Relaxed structures from a DFT study of acetylacetone (enol) adsorbed on bare Al(111)

They can include metastable forms and reference structures, such as a clean host or a free molecule. Learned potentials proposed many of the starting structures, and made any amorphous part.

The free adsorbate (C5H8O2), relaxed in r2SCAN+rVV10:
15
C5H8O2
C -2.491 -0.526 0.396
C -1.256 0.258 0.061
O -1.382 1.457 -0.287
C 0.025 -0.365 0.121
C 1.146 0.36 -0.213
C 2.528 -0.184 -0.19
O 1.054 1.615 -0.583
H -3.032 -0.739 -0.529
H -3.148 0.08 1.02
H -2.266 -1.468 0.893
H 0.122 -1.396 0.425
H 3.144 0.412 0.487
H 2.544 -1.224 0.125
H 2.972 -0.097 -1.184
H 0.039 1.818 -0.541

A slab (Al64C5H8O2), relaxed in r2SCAN+rVV10 with the first 32 atoms held:
79
Lattice="11.281 0 0 -5.6405 9.7697 0 0 0 28" pbc="T T F"
Al 0 1.628 5
Al 2.82 1.628 5
Al 5.641 1.628 5
Al 8.461 1.628 5
Al -1.41 4.071 5
Al 1.41 4.071 5
Al 4.23 4.071 5
Al 7.051 4.071 5
Al -2.82 6.513 5
Al 0 6.513 5
Al 2.82 6.513 5
Al 5.641 6.513 5
Al -4.23 8.956 5
Al -1.41 8.956 5
Al 1.41 8.956 5
Al 4.23 8.956 5
Al 1.41 0.814 7.303
Al 4.23 0.814 7.303
Al 7.051 0.814 7.303
Al 9.871 0.814 7.303
Al 0 3.257 7.303
Al 2.82 3.257 7.303
Al 5.641 3.257 7.303
Al 8.461 3.257 7.303
Al -1.41 5.699 7.303
Al 1.41 5.699 7.303
Al 4.23 5.699 7.303
Al 7.051 5.699 7.303
Al -2.82 8.141 7.303
Al 0 8.141 7.303
Al 2.82 8.141 7.303
Al 5.641 8.141 7.303
Al 2.799 -0.001 9.594
Al 11.268 0.013 9.613
Al 4.23 2.441 9.579
Al 7.044 2.44 9.607
Al -1.415 2.476 9.635
Al 1.396 2.474 9.617
Al -2.806 4.874 9.604
Al 2.785 4.876 9.612
Al 5.629 4.901 9.586
Al -1.401 7.325 9.593
Al 1.375 7.315 9.631
Al 4.217 7.333 9.607
Al 7.023 7.344 9.578
Al -0.009 9.768 9.618
Al 2.811 9.768 9.628
Al -0.012 4.888 9.859
Al -2.879 6.555 11.792
Al -0.026 1.629 11.914
Al 2.841 1.587 11.857
Al 5.635 1.621 11.917
Al 4.272 4.069 11.861
Al 7.014 4.069 11.877
Al 2.804 6.53 11.891
Al 5.611 6.528 11.903
Al -4.258 8.97 11.919
Al -1.429 8.961 11.917
Al 4.21 8.967 11.937
Al 8.433 1.63 11.958
Al 1.38 8.949 11.968
Al 1.516 4.003 12.184
Al -1.509 4.052 12.222
Al -0.052 6.569 12.191
O 1.61 4.071 13.991
O -0.217 5.949 14.034
C -1.168 4.742 14.184
H 0.667 5.576 14.26
H -2.835 6.118 14.43
C 0.822 3.372 14.847
C -2.36 5.278 14.943
H 2.002 1.608 14.986
C -0.486 3.678 14.956
H 8.171 4.49 15.05
C 1.534 2.342 15.652
H -1.098 3.118 15.655
H -2.061 5.616 15.941
H 2.34 2.805 16.227
H 0.858 1.825 16.331

A slab (Al64C5H8O2), relaxed in r2SCAN+rVV10 with the first 32 atoms held:
79
Lattice="11.281 0 0 -5.6405 9.7697 0 0 0 28" pbc="T T F"
Al 0 1.628 5
Al 2.82 1.628 5
Al 5.641 1.628 5
Al 8.461 1.628 5
Al -1.41 4.071 5
Al 1.41 4.071 5
Al 4.23 4.071 5
Al 7.051 4.071 5
Al -2.82 6.513 5
Al 0 6.513 5
Al 2.82 6.513 5
Al 5.641 6.513 5
Al -4.23 8.956 5
Al -1.41 8.956 5
Al 1.41 8.956 5
Al 4.23 8.956 5
Al 1.41 0.814 7.303
Al 4.23 0.814 7.303
Al 7.051 0.814 7.303
Al 9.871 0.814 7.303
Al 0 3.257 7.303
Al 2.82 3.257 7.303
Al 5.641 3.257 7.303
Al 8.461 3.257 7.303
Al -1.41 5.699 7.303
Al 1.41 5.699 7.303
Al 4.23 5.699 7.303
Al 7.051 5.699 7.303
Al -2.82 8.141 7.303
Al 0 8.141 7.303
Al 2.82 8.141 7.303
Al 5.641 8.141 7.303
Al 2.827 0.003 9.625
Al 11.27 0.013 9.628
Al -1.404 2.437 9.588
Al 1.397 2.449 9.625
Al 4.201 2.452 9.597
Al 7.041 2.451 9.583
Al -2.834 4.933 9.606
Al 0.008 4.911 9.597
Al 2.808 4.896 9.622
Al 5.612 4.906 9.599
Al -4.228 7.344 9.631
Al 1.387 7.338 9.632
Al 4.218 7.347 9.63
Al 2.813 9.757 9.611
Al -0.019 9.733 9.677
Al -1.428 7.336 9.764
Al 5.615 1.701 11.843
Al -1.419 4.047 11.813
Al -0.004 1.635 11.949
Al 8.461 1.655 11.875
Al 1.418 4.049 11.948
Al 4.206 4.096 11.932
Al 7.017 4.088 11.874
Al 5.6 6.529 11.923
Al -4.251 8.995 11.944
Al 2.81 1.653 11.95
Al 0.029 6.414 12.025
Al 2.811 6.524 11.951
Al 1.462 9.001 12.007
Al 4.222 8.971 11.973
Al -1.446 8.998 12.12
Al -2.923 6.519 12.173
O 0.828 9.114 13.854
O -2.637 6.48 13.986
C -0.57 8.576 14.004
C -0.392 7.112 14.298
C -1.455 6.248 14.492
H 1.401 8.791 14.569
H -1.81 4.161 14.774
H 0.521 6.84 14.834
H 4.4 0.625 14.96
C -1.204 9.322 15.16
C -1.31 4.989 15.282
H -2.227 8.963 15.295
H -0.266 4.737 15.467
H -0.659 9.153 16.099
H -1.815 5.126 16.244

A slab (Al64C5H8O2), relaxed in r2SCAN+rVV10 with the first 32 atoms held:
79
Lattice="11.281 0 0 -5.6405 9.7697 0 0 0 28" pbc="T T F"
Al 0 1.628 5
Al 2.82 1.628 5
Al 5.641 1.628 5
Al 8.461 1.628 5
Al -1.41 4.071 5
Al 1.41 4.071 5
Al 4.23 4.071 5
Al 7.051 4.071 5
Al -2.82 6.513 5
Al 0 6.513 5
Al 2.82 6.513 5
Al 5.641 6.513 5
Al -4.23 8.956 5
Al -1.41 8.956 5
Al 1.41 8.956 5
Al 4.23 8.956 5
Al 1.41 0.814 7.303
Al 4.23 0.814 7.303
Al 7.051 0.814 7.303
Al 9.871 0.814 7.303
Al 0 3.257 7.303
Al 2.82 3.257 7.303
Al 5.641 3.257 7.303
Al 8.461 3.257 7.303
Al -1.41 5.699 7.303
Al 1.41 5.699 7.303
Al 4.23 5.699 7.303
Al 7.051 5.699 7.303
Al -2.82 8.141 7.303
Al 0 8.141 7.303
Al 2.82 8.141 7.303
Al 5.641 8.141 7.303
Al 2.8 0.007 9.622
Al 5.618 0.014 9.605
Al 8.458 0.003 9.61
Al 11.276 0.002 9.63
Al 1.397 2.449 9.622
Al 9.867 2.446 9.612
Al 4.211 2.452 9.626
Al 7.034 2.454 9.618
Al -0.004 4.921 9.626
Al 2.817 4.891 9.621
Al 5.624 4.897 9.624
Al 8.437 4.9 9.61
Al -1.404 7.323 9.639
Al 1.384 7.315 9.626
Al 4.221 7.334 9.623
Al 7.038 7.339 9.623
Al 5.616 1.644 11.949
Al 8.447 1.638 11.937
Al -1.436 4.087 11.881
Al 1.397 4.085 11.918
Al -2.842 6.524 11.939
Al 2.807 6.523 11.938
Al -1.431 8.972 11.921
Al 1.395 8.969 11.876
Al -0.012 1.637 11.954
Al 2.8 1.639 11.958
Al 4.216 4.079 11.952
Al 7.026 4.083 11.951
Al 5.623 6.524 11.956
Al -4.25 8.967 11.96
Al 4.22 8.963 11.954
Al -0.012 6.552 12.331
O -0.036 6.321 14.2
H -0.269 4.66 14.727
H 1.218 8.637 14.797
H -0.509 8.908 14.791
C 0.068 6.937 15.333
C 0.295 8.4 15.34
O -0.356 4.082 15.521
H 0.355 8.798 16.351
C -0.035 6.209 16.53
C -0.239 4.846 16.594
H 0.052 6.749 17.462
H 0.414 3.309 17.895
H -1.318 3.587 17.909
C -0.349 4.09 17.864
H -0.238 4.741 18.728

A slab (Al64C5H8O2), relaxed in rev-vdW-DF2 with the first 32 atoms held:
79
Lattice="11.4311 0 0 -5.7155 9.8996 0 0 0 28.3724" pbc="T T F"
Al 0 1.65 5.066
Al 2.857 1.65 5.066
Al 5.716 1.65 5.066
Al 8.573 1.65 5.066
Al -1.429 4.125 5.066
Al 1.429 4.125 5.066
Al 4.286 4.125 5.066
Al 7.145 4.125 5.066
Al -2.857 6.6 5.066
Al 0 6.6 5.066
Al 2.857 6.6 5.066
Al 5.716 6.6 5.066
Al -4.286 9.075 5.066
Al -1.429 9.075 5.066
Al 1.429 9.075 5.066
Al 4.286 9.075 5.066
Al 1.429 0.825 7.4
Al 4.286 0.825 7.4
Al 7.145 0.825 7.4
Al 10.002 0.825 7.4
Al 0 3.3 7.4
Al 2.858 3.3 7.4
Al 5.716 3.3 7.4
Al 8.573 3.3 7.4
Al -1.429 5.775 7.4
Al 1.429 5.775 7.4
Al 4.286 5.775 7.4
Al 7.145 5.775 7.4
Al -2.857 8.249 7.4
Al 0 8.249 7.4
Al 2.858 8.249 7.4
Al 5.716 8.249 7.4
Al 1.428 2.509 9.738
Al 4.304 2.464 9.704
Al 7.159 2.459 9.738
Al -2.821 4.931 9.713
Al 2.831 4.934 9.732
Al 5.718 4.96 9.707
Al -1.403 7.415 9.703
Al 4.284 7.424 9.744
Al 7.12 7.443 9.705
Al -2.868 9.894 9.717
Al -0.001 0.013 9.752
Al -1.414 2.509 9.766
Al 1.404 7.398 9.764
Al 0.011 9.884 9.752
Al 2.864 9.888 9.768
Al 0.006 4.945 10.082
Al -2.879 6.625 11.931
Al 2.917 1.587 12.016
Al 4.366 4.103 12.02
Al 7.144 4.112 12.021
Al 5.751 1.619 12.077
Al 8.577 1.635 12.14
Al 0.004 1.651 12.092
Al 2.854 6.588 12.067
Al 5.708 6.604 12.068
Al -4.288 9.079 12.088
Al -1.42 9.055 12.075
Al 4.29 9.073 12.126
Al 1.426 9.04 12.158
Al 1.609 4.01 12.402
Al -1.514 4.082 12.423
Al -0.04 6.646 12.396
O 1.634 4.121 14.23
O -0.183 5.964 14.239
C -1.154 4.779 14.385
H 0.715 5.538 14.408
H -2.821 6.174 14.591
H 2.007 1.598 15.138
C 0.824 3.379 15.051
C -0.491 3.688 15.141
C -2.354 5.332 15.128
H 8.314 4.546 15.242
C 1.521 2.312 15.827
H -1.128 3.101 15.808
H -2.061 5.689 16.131
H 2.32 2.751 16.446
H 0.825 1.762 16.473

A slab (Al64C5H8O2), relaxed in vdW-DF2 with the first 32 atoms held:
79
Lattice="11.5698 0 0 -5.7849 10.0198 0 0 0 28.7168" pbc="T T F"
Al 0 1.67 5.128
Al 2.892 1.67 5.128
Al 5.785 1.67 5.128
Al 8.678 1.67 5.128
Al -1.446 4.175 5.128
Al 1.446 4.175 5.128
Al 4.338 4.175 5.128
Al 7.231 4.175 5.128
Al -2.892 6.68 5.128
Al 0 6.68 5.128
Al 2.892 6.68 5.128
Al 5.785 6.68 5.128
Al -4.338 9.185 5.128
Al -1.446 9.185 5.128
Al 1.446 9.185 5.128
Al 4.338 9.185 5.128
Al 1.446 0.835 7.49
Al 4.338 0.835 7.49
Al 7.231 0.835 7.49
Al 10.124 0.835 7.49
Al 0 3.34 7.49
Al 2.892 3.34 7.49
Al 5.785 3.34 7.49
Al 8.678 3.34 7.49
Al -1.446 5.845 7.49
Al 1.446 5.845 7.49
Al 4.338 5.845 7.49
Al 7.231 5.845 7.49
Al -2.892 8.349 7.49
Al 0 8.349 7.49
Al 2.892 8.349 7.49
Al 5.785 8.349 7.49
Al 2.904 0.039 9.795
Al 2.811 5.043 9.81
Al 5.806 4.995 9.847
Al -1.439 7.502 9.826
Al 4.334 7.466 9.792
Al 7.242 7.492 9.789
Al 5.784 9.964 9.773
Al 5.784 0.072 9.934
Al 1.394 2.546 9.861
Al 4.314 2.587 9.888
Al -2.782 5.017 9.875
Al 1.404 7.48 9.852
Al 2.878 9.98 9.85
Al 7.255 2.536 9.956
Al -1.408 2.565 9.968
Al -0.991 4.946 12.013
Al 4.342 8.895 12.148
Al -4.331 9.204 12.087
Al -0.156 1.403 12.205
Al 2.775 1.74 12.214
Al 4.017 4.364 12.242
Al 1.566 5.962 12.172
Al 5.839 6.536 12.221
Al -2.933 6.872 12.205
Al 8.449 1.255 12.339
Al 5.64 1.96 12.3
Al 1.426 8.784 12.324
Al -1.489 9.437 12.263
Al 7.561 4.152 12.375
Al 1.143 3.557 13.397
Al -0.539 7.274 13.643
Al -1.739 3.044 13.751
O 1.139 3.653 15.188
O -0.694 7.132 15.374
C 9.78 3.067 15.739
H 7.932 1.932 15.949
H 0.024 6.882 15.968
H 7.725 3.665 16.07
C 8.4 2.842 16.341
C 0.603 3.589 16.384
C -0.76 3.311 16.639
H 8.424 2.774 17.433
H 2.029 4.835 17.391
H 2.389 3.118 17.471
C 1.572 3.846 17.512
H -1.005 3.306 17.701
H 1.092 3.791 18.487

The free adsorbate (C5H8O2), relaxed in rev-vdW-DF2:
15
C5H8O2
C -2.501 -0.529 0.397
C -1.262 0.257 0.057
O -1.39 1.463 -0.298
C 0.025 -0.363 0.12
C 1.153 0.363 -0.216
C 2.54 -0.184 -0.187
O 1.059 1.624 -0.594
H -3.066 -0.72 -0.528
H -3.146 0.071 1.052
H -2.272 -1.489 0.875
H 0.124 -1.401 0.431
H 3.161 0.415 0.496
H 2.553 -1.231 0.134
H 2.993 -0.102 -1.186
H 0.029 1.827 -0.553

The free adsorbate (C5H8O2), relaxed in vdW-DF2:
15
C5H8O2
C -2.517 -0.556 0.396
C -1.309 0.251 -0.057
O -1.477 1.393 -0.558
C 0.01 -0.317 0.125
C 1.148 0.366 -0.235
C 2.544 -0.163 -0.071
O 1.101 1.595 -0.778
H -3.423 -0.146 -0.046
H -2.603 -0.499 1.486
H -2.415 -1.611 0.131
H 0.108 -1.304 0.554
H 3.126 0.515 0.557
H 2.542 -1.155 0.377
H 3.04 -0.208 -1.044
H 0.126 1.839 -0.838

A slab (Al64), relaxed in vdW-DF2 with the first 32 atoms held:
64
Lattice="11.5698 0 0 -5.7849 10.0198 0 0 0 28.7168" pbc="T T F"
Al 0 1.67 5.128
Al 2.892 1.67 5.128
Al 5.785 1.67 5.128
Al 8.678 1.67 5.128
Al -1.446 4.175 5.128
Al 1.446 4.175 5.128
Al 4.338 4.175 5.128
Al 7.231 4.175 5.128
Al -2.892 6.68 5.128
Al 0 6.68 5.128
Al 2.892 6.68 5.128
Al 5.785 6.68 5.128
Al -4.338 9.185 5.128
Al -1.446 9.185 5.128
Al 1.446 9.185 5.128
Al 4.338 9.185 5.128
Al 1.446 0.835 7.49
Al 4.338 0.835 7.49
Al 7.231 0.835 7.49
Al 10.124 0.835 7.49
Al 0 3.34 7.49
Al 2.892 3.34 7.49
Al 5.785 3.34 7.49
Al 8.678 3.34 7.49
Al -1.446 5.845 7.49
Al 1.446 5.845 7.49
Al 4.338 5.845 7.49
Al 7.231 5.845 7.49
Al -2.892 8.349 7.49
Al 0 8.349 7.49
Al 2.892 8.349 7.49
Al 5.785 8.349 7.49
Al 2.893 0.05 9.799
Al -2.818 5.03 9.82
Al 2.805 5.041 9.803
Al 5.809 4.995 9.829
Al 1.388 7.447 9.836
Al -4.311 7.508 9.792
Al -1.443 7.51 9.845
Al 4.351 7.467 9.785
Al 5.793 9.976 9.796
Al 5.762 0.078 9.899
Al 7.263 2.528 9.921
Al -1.408 2.588 9.936
Al 1.398 2.561 9.884
Al 4.294 2.587 9.863
Al 2.86 9.971 9.857
Al -0.995 4.779 11.871
Al -4.326 9.179 12.11
Al -0.189 1.394 12.18
Al 4.134 4.369 12.161
Al 1.572 5.822 12.205
Al 5.913 6.534 12.195
Al -2.883 6.821 12.198
Al 4.361 8.861 12.164
Al -1.485 9.449 12.249
Al 2.732 1.781 12.281
Al 5.643 1.954 12.258
Al 1.476 8.732 12.285
Al 8.453 1.239 12.369
Al 7.644 4.121 12.364
Al 0.967 3.47 13.626
Al -0.533 7.233 13.587
Al -1.731 2.998 13.867
